Relaxed surfaces of Cd2Te5ZnMg2Li5Br5 (Pmn21)

Miller indices refer to the conventional cell with roughly a = 4.5 Å, b = 43.3 Å, c = 6.2 Å. A slab's termination, or an adsorbate's site, needn't be the most stable one. Unless it was free, the lattice is the bulk crystal's, which may come from another functional.

A (010) slab (10 Br, 4 Cd, 10 Li, 4 Mg, 10 Te and 2 Zn atoms), relaxed in r2SCAN with the first 30 atoms held:
40
Lattice="4.4349 0 0 0 6.2024 0 0 0 55.6488" pbc="T T F"
Br 2.217 4.236 13.153
Li 0 5.693 13.174
Li 2.217 2.591 15.136
Br 0 1.134 15.157
Br 2.217 4.236 17.114
Li 0 5.694 17.142
Br 0 1.135 19.134
Li 2.217 2.592 19.094
Br 2.217 4.26 21.046
Li 0 5.682 21.12
Br 0 1.225 23.087
Li 2.217 2.701 23.082
Te 2.217 4.422 25.197
Mg 0 6.018 25.333
Te 0 1.424 27.585
Mg 2.217 3.07 27.616
Te 2.217 4.458 30.038
Cd 0 6.171 30.01
Te 0 1.608 32.296
Zn 2.217 3.053 32.272
Te 2.217 4.476 34.495
Cd 0 6.178 34.595
Cd 2.217 3.077 36.946
Te 0 1.375 37.046
Te 2.217 4.709 39.245
Zn 0 6.154 39.269
Te 0 1.357 41.503
Cd 2.217 3.07 41.531
Mg 0 6.171 43.925
Te 2.217 4.525 43.956
Br 0 1.126 7.249
Li 2.217 2.213 7.596
Li 0 5.661 9.14
Br 2.217 4.2 9.165
Br 0 1.11 11.179
Li 2.217 2.583 11.196
Mg 2.217 2.908 46.214
Te 0 1.328 46.347
Li 0 5.443 48.032
Br 2.217 4.333 48.394

A (010) slab (10 Br, 4 Cd, 10 Li, 4 Mg, 10 Te and 2 Zn atoms), relaxed in r2SCAN:
40
Lattice="4.4349 0 0 0 6.2024 0 0 0 55.6491" pbc="T T F"
Br 0 1.145 7.249
Li 2.217 2.235 7.581
Br 2.217 4.223 9.147
Li 0 5.681 9.14
Br 0 1.136 11.186
Li 2.217 2.609 11.179
Br 2.217 4.281 13.109
Li 0 5.705 13.175
Br 0 1.246 15.148
Li 2.217 2.722 15.147
Te 2.217 4.447 17.256
Mg 0 6.043 17.39
Te 0 1.45 19.641
Mg 2.217 3.096 19.673
Te 2.217 4.485 22.094
Cd 0 6.2 22.066
Zn 2.217 3.083 24.328
Te 0 1.637 24.351
Te 2.217 4.505 26.55
Cd 0 0.007 26.649
Cd 2.217 3.108 29
Te 0 1.404 29.099
Te 2.217 4.738 31.298
Zn 0 6.184 31.322
Te 0 1.384 33.555
Cd 2.217 3.098 33.583
Te 2.217 4.551 36.008
Mg 0 6.197 35.976
Mg 2.217 2.942 38.259
Te 0 1.346 38.393
Br 2.217 4.347 40.501
Li 0 5.823 40.502
Br 0 1.179 42.54
Li 2.217 2.604 42.474
Br 2.217 4.237 44.463
Li 0 5.71 44.471
Br 0 1.122 46.502
Li 2.217 2.58 46.509
Li 0 5.336 48.068
Br 2.217 4.246 48.4

A (100) slab (30 Br, 12 Cd, 30 Li, 12 Mg, 30 Te and 6 Zn atoms), relaxed in r2SCAN:
120
Lattice="6.2024 0 0 0 43.2311 0 0 0 25.4673" pbc="T T F"
Te 1.423 1.275 6.691
Te 1.406 5.518 6.682
Te 1.426 10.25 6.73
Te 1.564 35.202 6.785
Te 1.714 39.844 6.884
Mg 0.27 7.925 7.397
Br 1.225 30.786 7.526
Zn 0.264 3.404 7.599
Li 6.11 12.266 7.625
Br 1.036 14.468 7.561
Br 1.039 18.558 7.639
Cd 0.323 37.568 7.576
Cd 0.294 42.134 7.553
Br 1.065 22.661 7.673
Br 1.077 26.77 7.714
Mg 0.237 33.111 7.817
Li 5.985 16.492 7.99
Li 6.01 20.606 8.062
Li 6.026 24.704 8.102
Li 6.005 28.802 8.094
Cd 2.887 1.181 9.083
Cd 2.877 5.64 9.062
Mg 2.756 10.223 9.082
Mg 2.94 35.273 9.212
Zn 2.913 39.827 9.219
Te 4.44 7.991 9.271
Te 4.608 3.405 9.41
Br 4.229 12.415 9.418
Te 4.413 37.625 9.364
Te 4.397 42.016 9.356
Li 2.568 14.426 9.492
Te 4.334 32.881 9.466
Li 2.578 18.531 9.596
Li 2.588 22.62 9.649
Br 4.114 16.487 9.662
Br 4.125 20.583 9.707
Br 4.142 24.66 9.744
Li 2.588 26.675 9.704
Li 2.681 30.716 9.652
Br 4.175 28.69 9.773
Te 1.246 10.325 11.435
Te 1.338 1.248 11.498
Te 1.31 5.615 11.483
Li 5.727 12.441 11.542
Te 1.376 35.2 11.549
Te 1.549 39.828 11.544
Mg 6 7.967 11.574
Br 1.036 14.522 11.61
Zn 6.048 3.423 11.665
Li 5.68 16.539 11.679
Br 1.024 18.574 11.671
Li 5.674 20.602 11.747
Br 1.025 22.639 11.707
Br 1.111 30.782 11.743
Cd 6.039 37.585 11.707
Cd 6.043 42.089 11.673
Li 5.681 24.673 11.801
Br 1.035 26.718 11.756
Mg 5.871 33.025 11.783
Li 5.672 28.739 11.865
Li 2.571 14.492 13.603
Mg 2.77 10.206 13.685
Br 4.212 12.449 13.724
Br 4.136 16.513 13.712
Li 2.58 18.558 13.666
Li 2.573 22.629 13.72
Cd 2.942 1.142 13.794
Cd 2.938 5.646 13.76
Br 4.127 20.592 13.761
Br 4.125 24.658 13.797
Li 2.579 26.692 13.789
Zn 2.947 39.808 13.802
Te 4.65 3.403 13.923
Te 4.478 8.031 13.919
Br 4.137 28.709 13.857
Li 2.626 30.79 13.925
Mg 2.898 35.264 13.894
Te 4.347 32.906 14.032
Te 4.411 37.616 13.984
Te 4.44 41.984 13.97
Br 1.073 14.541 15.695
Br 1.04 18.571 15.723
Li 5.782 12.515 15.815
Li 5.689 16.556 15.763
Li 5.689 20.612 15.819
Br 1.024 22.648 15.76
Br 1.013 26.744 15.805
Li 5.68 24.7 15.871
Te 1.232 10.35 16.001
Li 5.67 28.806 15.975
Br 1.128 30.816 16.049
Te 1.296 1.215 16.111
Te 1.312 5.606 16.103
Te 1.507 39.827 16.057
Zn 6.015 3.404 16.248
Te 1.339 35.24 16.196
Mg 6.041 7.958 16.255
Mg 5.858 33.008 16.386
Cd 5.978 37.591 16.405
Cd 5.989 42.05 16.384
Li 2.904 14.429 17.373
Li 2.924 18.527 17.365
Li 2.909 22.625 17.406
Li 2.883 26.74 17.477
Mg 3.338 10.12 17.65
Br 4.179 16.461 17.753
Br 4.166 20.57 17.794
Br 4.14 24.673 17.829
Li 3.008 30.965 17.842
Cd 3.395 1.097 17.914
Cd 3.425 5.663 17.892
Br 4.326 12.445 17.942
Br 4.137 28.763 17.906
Zn 3.365 39.827 17.868
Mg 3.371 35.306 18.07
Te 4.816 3.388 18.583
Te 4.665 8.029 18.683
Te 4.527 32.981 18.738
Te 4.508 37.713 18.785
Te 4.524 41.956 18.776

A (1 10 2) slab (50 Br, 20 Cd, 50 Li, 20 Mg, 50 Te and 10 Zn atoms), relaxed in r2SCAN with the first 54 atoms held:
200
Lattice="10.8233 0 0 3.8749 50.1482 0 0 0 24.1086" pbc="T T F"
Te 1.041 8.123 10.227
Cd 10.925 10.775 10.228
Br 8.091 18.797 10.242
Li 10.754 18.832 10.192
Te 4.571 13.549 10.294
Mg 7.331 13.483 10.346
Mg 3.649 16.159 10.299
Te 11.74 16.295 10.335
Br 8.133 36.329 11.641
Li 10.766 36.446 11.588
Br 4.577 38.705 11.627
Li 7.24 38.732 11.572
Li 3.543 34.051 11.664
Te 11.86 41.129 11.668
Li 10.731 29.352 11.849
Br 4.485 31.662 11.823
Li 7.138 31.724 11.771
Br 11.714 34.047 11.751
Mg 3.769 41.227 11.769
Br 8.079 29.331 11.926
Te 8.325 43.788 11.856
Mg 11.086 43.775 11.939
Te 4.462 1.55 12.037
Li 7.098 24.642 12.03
Li 3.503 27.016 11.95
Br 11.674 26.959 12.006
Te 4.693 46.575 11.957
Li 10.692 22.316 12.136
Br 4.445 24.628 12.11
Cd 7.491 46.483 12.057
Zn 3.887 49.084 12.096
Cd 7.255 1.573 12.195
Te 0.868 4.392 12.234
Li 3.457 19.93 12.197
Br 8.039 22.243 12.182
Te 12.065 49.061 12.183
Cd 3.661 4.243 12.291
Te 4.492 9.53 12.29
Br 11.647 19.94 12.325
Te 8.23 6.835 12.418
Zn 10.876 6.9 12.356
Cd 7.291 9.487 12.418
Br 4.457 17.509 12.433
Li 7.12 17.544 12.382
Mg 3.697 12.195 12.537
Te 11.76 12.261 12.485
Mg 10.838 14.871 12.49
Te 8.106 15.007 12.526
Br 4.499 35.041 13.832
Li 7.131 35.158 13.779
Li 3.605 37.444 13.763
Br 11.766 37.417 13.818
Li 10.732 32.763 13.855
Te 8.226 39.841 13.859
Te 8.245 43.783 7.138
Te 4.67 46.466 7.199
Te 0.855 4.195 7.342
Te 11.881 49.294 7.308
Br 11.726 41.299 7.41
Te 8.046 7.015 7.516
Br 4.402 38.73 7.485
Te 4.465 1.488 7.586
Br 8.023 36.439 7.603
Te 11.645 11.999 7.742
Br 4.412 31.618 7.747
Br 11.63 33.962 7.653
Li 3.393 40.956 7.742
Te 4.508 9.329 7.799
Br 8.006 29.229 7.828
Li 6.835 38.573 7.822
Te 8.15 14.672 7.943
Br 11.597 26.883 7.906
Li 10.442 36.072 7.914
Mg 7.267 46.234 7.93
Te 4.496 17.395 8.016
Br 4.362 24.529 8.001
Li 3.235 33.735 8.016
Mg 10.784 43.589 7.953
Br 7.97 22.216 8.069
Li 6.836 31.347 8.096
Cd 14.5 48.889 8.09
Zn 6.952 1.313 8.239
Br 11.612 19.968 8.154
Li 10.434 29.007 8.175
Cd 3.441 3.977 8.273
Cd 10.666 6.601 8.255
Li 6.791 24.329 8.335
Li 3.198 26.65 8.266
Li 10.404 22.047 8.41
Zn 6.985 9.163 8.462
Cd 3.43 11.777 8.504
Li 3.237 19.684 8.479
Mg 10.761 14.432 8.597
Mg 7.04 17.024 8.63
Li 10.791 39.953 9.433
Li 3.479 37.579 9.493
Br 11.692 37.578 9.503
Br 8.154 40.045 9.468
Te 4.661 42.527 9.511
Mg 7.389 42.601 9.497
Br 4.471 35.243 9.631
Li 7.1 35.186 9.577
Mg 3.941 45.223 9.575
Li 10.713 32.832 9.705
Br 8.079 32.851 9.687
Te 11.984 45.233 9.71
Cd 11.152 47.998 9.692
Zn 3.625 0.35 9.797
Cd 10.927 3.054 9.803
Li 3.48 30.462 9.779
Br 11.676 30.491 9.785
Te 8.334 47.95 9.776
Te 8.1 2.954 9.861
Cd 7.354 5.726 9.919
Br 4.449 28.129 9.871
Li 7.075 28.116 9.882
Te 0.977 0.328 10.024
Br 8.04 25.781 9.969
Li 10.662 25.779 9.962
Te 4.543 5.75 10.077
Zn 3.697 8.283 10.062
Te 8.116 10.806 10.098
Li 6.988 21.117 10.089
Li 3.43 23.439 10.065
Br 11.634 23.459 10.087
Br 4.409 21.127 10.205
Br 8.134 32.857 13.808
Br 11.771 30.494 13.863
Br 8.14 25.831 14.049
Br 4.543 28.19 13.966
Li 7.161 28.163 14.041
Li 3.569 30.522 13.956
Mg 10.982 39.948 14.043
Li 10.762 25.807 14.136
Te 4.647 42.434 14.105
Te 0.837 0.234 14.249
Br 4.521 21.09 14.236
Li 3.541 23.443 14.217
Br 11.74 23.471 14.172
Mg 7.426 42.489 14.206
Te 11.915 45.222 14.182
Li 7.145 21.079 14.319
Cd 3.918 45.197 14.34
Li 10.752 18.643 14.383
Br 8.136 18.716 14.403
Te 8.459 47.737 14.378
Zn 11.128 47.779 14.386
Cd 3.645 0.308 14.475
Te 8.097 3.027 14.467
Te 0.863 8.24 14.486
Cd 10.921 2.981 14.587
Te 4.629 5.518 14.608
Zn 7.294 5.585 14.638
Li 3.544 16.196 14.62
Br 11.702 16.17 14.614
Cd 3.678 8.242 14.721
Te 8.105 10.906 14.739
Mg 7.195 13.555 14.712
Mg 10.889 10.955 14.85
Te 4.456 13.594 14.817
Li 6.934 31.463 15.548
Li 10.575 29.131 15.614
Li 3.31 33.767 15.632
Li 10.632 36.058 15.607
Li 3.356 26.784 15.688
Mg 6.908 38.345 15.66
Li 10.571 22.002 15.849
Li 6.962 24.425 15.772
Br 11.683 33.911 15.895
Br 8.148 36.153 15.936
Mg 3.486 40.724 15.9
Cd 10.724 43.405 15.893
Zn 7.264 46.034 15.914
Li 6.974 17.128 15.99
Li 3.375 19.671 15.959
Br 8.153 29.401 15.987
Br 4.518 31.673 15.971
Cd 6.942 1.152 16.136
Br 11.757 27.052 16.075
Cd 14.441 48.611 16.052
Zn 3.467 3.829 16.179
Br 8.152 22.337 16.236
Br 4.538 24.695 16.152
Cd 10.642 6.416 16.273
Br 11.76 19.896 16.308
Te 4.362 38.236 16.345
Mg 6.966 9.063 16.411
Li 10.665 14.541 16.371
Br 4.583 17.583 16.42
Mg 3.311 11.782 16.534
Te 11.682 40.899 16.54
Br 8.157 14.988 16.643
Te 8.094 43.703 16.618
Te 11.777 48.768 16.729
Te 4.846 46.246 16.773
Te 4.325 1.509 16.922
Te 1.038 4.042 17.009
Te 7.976 6.575 16.965
Te 4.395 9.347 17.197
Te 11.565 12.15 17.188

A (110) slab (30 Br, 12 Cd, 30 Li, 12 Mg, 30 Te and 6 Zn atoms), relaxed in r2SCAN with the first 48 atoms held:
120
Lattice="6.2024 0 0 0 43.458 0 0 0 27.9982" pbc="T T F"
Li 5.682 28.431 11.401
Te 4.525 7.917 11.526
Br 1.225 30.388 11.602
Mg 2.916 10.157 11.755
Mg 6.018 32.622 11.831
Br 4.326 12.391 11.985
Te 1.424 34.862 12.061
Li 2.581 14.348 12.185
Cd 6.171 37.275 12.308
Br 4.236 16.324 12.388
Te 1.608 39.549 12.542
Li 2.593 18.305 12.591
Br 4.236 20.28 12.794
Cd 6.178 41.836 12.776
Te 1.375 0.816 13.026
Li 2.591 22.252 12.996
Br 4.236 24.22 13.198
Zn 6.154 3.028 13.253
Li 2.592 26.189 13.4
Te 1.357 5.25 13.481
Br 4.26 28.131 13.599
Mg 6.171 7.66 13.728
Li 2.701 30.157 13.807
Te 1.32 10.066 13.975
Te 4.422 32.261 14.023
Li 5.802 12.169 14.191
Mg 3.07 34.667 14.27
Br 1.159 14.195 14.399
Te 4.458 37.077 14.517
Li 5.693 16.137 14.598
Zn 3.053 39.299 14.745
Br 1.135 18.106 14.8
Li 5.693 20.074 15.002
Te 4.476 41.51 14.972
Cd 3.077 0.49 15.222
Br 1.134 22.047 15.204
Li 5.694 24.022 15.407
Te 4.709 2.777 15.457
Br 1.135 26.003 15.61
Cd 3.07 5.052 15.69
Li 5.682 27.979 15.813
Te 4.525 7.464 15.937
Br 1.225 29.936 16.014
Mg 2.916 9.704 16.167
Mg 6.018 32.17 16.243
Br 4.326 11.938 16.396
Te 1.424 34.41 16.473
Li 2.581 13.895 16.597
Br 1.348 31.031 7.326
Te 1.624 35.486 7.307
Mg 0.324 33.177 7.925
Te 1.759 40.126 7.925
Te 1.517 1.397 8.238
Cd 0.387 37.742 8.303
Br 3.977 15.605 8.433
Te 1.51 5.693 8.706
Li 2.699 13.422 8.795
Br 4.141 20.008 8.773
Cd 0.374 42.374 8.777
Li 2.943 17.853 8.915
Te 1.749 10.38 9.243
Br 4.155 24.264 9.179
Zn 0.359 3.445 9.308
Li 2.806 30.519 9.279
Li 2.991 22.124 9.352
Br 4.154 28.426 9.48
Te 4.421 32.814 9.6
Mg 0.4 8.01 9.671
Li 2.934 26.343 9.702
Mg 3.007 35.197 9.709
Te 4.451 37.596 10.072
Zn 2.985 39.823 10.229
Br 0.97 14.212 10.341
Li 5.602 16.172 10.29
Li 0.07 11.928 10.543
Br 1.053 18.114 10.542
Te 4.451 42.043 10.533
Cd 2.942 1.005 10.64
Li 5.725 20.163 10.713
Br 1.066 22.193 10.967
Te 4.666 3.251 11.068
Cd 2.95 5.526 11.123
Li 5.738 24.276 11.11
Br 1.054 26.322 11.389
Br 4.155 16.005 16.609
Li 2.637 18.051 16.888
Cd 6.051 36.801 16.876
Te 1.565 39.076 16.93
Br 4.167 20.134 17.031
Li 2.624 22.163 17.285
Cd 6.043 41.322 17.358
Te 1.35 0.284 17.465
Br 4.154 24.213 17.456
Li 3.171 30.398 17.455
Li 2.501 26.155 17.708
Br 4.071 28.114 17.657
Zn 6.086 2.503 17.769
Te 1.35 4.731 17.926
Mg 6.109 7.13 18.289
Li 6.035 15.984 18.296
Mg 3.501 34.317 18.328
Te 1.32 9.513 18.399
Br 1.052 13.9 18.518
Li 6.092 20.203 18.646
Li 5.908 11.807 18.719
Zn 3.46 38.881 18.69
Br 1.054 18.063 18.819
Te 4.85 31.947 18.756
Li 6.045 24.474 19.083
Br 1.039 22.318 19.226
Li 5.8 28.904 19.203
Cd 3.475 43.411 19.221
Te 4.611 36.633 19.292
Br 0.876 26.722 19.566
Cd 3.488 4.584 19.695
Te 4.618 40.929 19.76
Te 4.86 2.2 20.073
Mg 3.425 9.149 20.073
Te 4.726 6.841 20.691
Br 4.449 11.295 20.672
